Relaxed structures: R-3c LaAlO3(01-12) on Cmc21 Bi2GeO5(100)

1 cell of LaAlO3(01-12) on 1 of Bi2GeO5(100), with [01-1-1] along [001]; the film is strained by +2.5% and +0.3% in the plane and −0.9% along its normal. The learned potential PET-MAD placed the film on the substrate, for up to three pairs of terminations. DFT then relaxed up to 6 Å on each side of the interface, with the rest of the substrate held and the rest of the film rigid, and the same atoms of each slab alone.

The interface (10 Al, 12 Bi, 6 Ge, 10 La and 60 O atoms), relaxed in r2SCAN+rVV10:
98
Lattice="5.356 0 0 0 5.4836 0 0 0 57.6" pbc="T T F"
O 4.488 0.635 7.127
O 1.809 4.865 7.125
Bi 2.648 1.027 8.018
Bi 5.326 4.469 8.014
O 0.733 0.476 9.506
O 3.412 5.013 9.503
O 3.947 2.351 10.338
O 1.27 3.139 10.335
Ge 0.226 1.696 10.625
Ge 2.904 3.795 10.623
O 0.362 1.156 12.272
O 3.04 4.335 12.27
Bi 2.695 1.226 13.27
Bi 0.017 4.258 13.27
O 4.139 0.052 14.54
O 1.461 5.431 14.54
O 1.461 2.69 14.569
O 4.139 2.794 14.569
Bi 0.017 1.516 15.839
Bi 2.695 3.968 15.839
O 3.13 1.806 16.952
O 0.452 3.678 16.952
O 1.132 0.492 18.472
Ge 2.844 1.027 18.472
Ge 0.166 4.457 18.472
O 3.81 4.992 18.472
O 3.13 1.806 19.992
O 0.452 3.678 19.992
Bi 0.017 1.516 21.105
Bi 2.695 3.968 21.105
O 4.139 0.052 22.405
O 1.461 2.69 22.375
O 4.139 2.794 22.375
O 1.461 5.431 22.405
Bi 2.695 1.226 23.675
Bi 0.017 4.258 23.675
O 3.045 4.457 24.651
O 0.447 0.96 24.841
Ge 0.159 1.771 26.339
Ge 2.858 3.832 26.258
O 3.836 2.341 26.364
O 1.157 3.265 26.4
O 3.241 4.878 27.567
O 0.436 0.971 27.863
Bi 5.269 4.548 28.671
Bi 2.651 1.27 29.597
O 1.457 5.119 30.072
O 4.141 5.398 30.199
O 2.642 1.941 31.611
La 2.694 4.385 31.982
O 1.359 0.244 33.506
O 4.01 0.265 33.522
Al 2.667 1.678 33.512
O 1.328 3.139 33.694
O 4.019 3.145 33.695
Al 0.003 4.484 33.792
O 2.659 1.569 35.43
La 5.355 1.731 35.377
La 2.681 4.479 35.535
O 0 4.632 35.552
O 4.07 3.022 37.23
Al 2.669 1.723 37.345
O 1.392 3.15 37.252
Al 5.35 4.465 37.382
O 3.945 0.288 37.465
O 1.269 0.417 37.472
La 5.347 1.735 39.227
O 2.671 1.889 39.229
O 5.34 4.3 39.229
La 2.667 4.454 39.229
O 1.395 0.284 40.985
O 4.071 0.42 40.992
Al 2.664 1.724 41.102
Al 5.342 4.465 41.102
O 1.257 3.03 41.212
O 3.937 3.159 41.219
O 2.652 1.558 42.975
La 5.335 1.712 42.976
La 2.658 4.477 42.974
O 5.339 4.631 42.975
O 4.063 3.026 44.732
O 1.382 3.162 44.738
Al 2.654 1.724 44.848
Al 5.332 4.466 44.849
O 3.925 0.288 44.959
O 1.249 0.417 44.966
O 5.328 4.254 46.648
La 2.641 4.454 46.677
La 5.319 1.713 46.822
O 2.658 1.911 46.791
Al 5.325 4.433 48.4
O 1.31 0.268 48.473
O 4.017 0.295 48.48
Al 2.646 1.863 48.732
O 1.304 3.209 48.743
O 3.954 3.244 48.74
La 2.65 4.786 50.224
O 2.651 1.404 50.491

The strained slab of R-3c LaAlO3(01-12) alone (10 Al, 10 La and 30 O atoms), relaxed in r2SCAN+rVV10:
50
Lattice="5.356 0 0 0 5.4836 0 0 0 32" pbc="T T F"
O 2.672 2.079 6.599
La 2.67 4.204 6.881
O 1.348 0.204 8.332
O 4.002 0.219 8.337
Al 2.667 1.609 8.352
O 1.305 3.148 8.628
O 4.016 3.16 8.638
Al 5.347 4.486 8.696
O 2.655 1.518 10.297
La 5.351 1.733 10.272
La 2.674 4.467 10.418
O 5.348 4.682 10.449
O 4.06 3.021 12.106
O 1.38 3.143 12.126
Al 2.662 1.712 12.23
Al 5.342 4.473 12.273
O 3.939 0.289 12.361
O 1.263 0.418 12.368
La 5.34 1.736 14.123
O 2.664 1.891 14.124
O 5.333 4.301 14.124
La 2.661 4.455 14.125
O 1.388 0.285 15.88
O 4.064 0.421 15.887
Al 2.657 1.725 15.998
Al 5.335 4.466 15.997
O 1.251 3.031 16.107
O 3.93 3.16 16.114
O 2.645 1.559 17.871
La 5.329 1.713 17.871
La 2.652 4.478 17.869
O 5.332 4.632 17.871
O 4.056 3.027 19.627
O 1.376 3.163 19.634
Al 2.647 1.724 19.744
Al 5.325 4.467 19.744
O 3.919 0.289 19.854
O 1.242 0.418 19.861
O 5.321 4.255 21.544
La 2.635 4.455 21.572
La 5.312 1.714 21.717
O 2.651 1.912 21.686
Al 5.318 4.434 23.295
O 1.303 0.269 23.368
O 4.011 0.296 23.375
Al 2.639 1.864 23.628
O 1.297 3.21 23.638
O 3.947 3.245 23.636
La 2.644 4.787 25.119
O 2.645 1.405 25.386
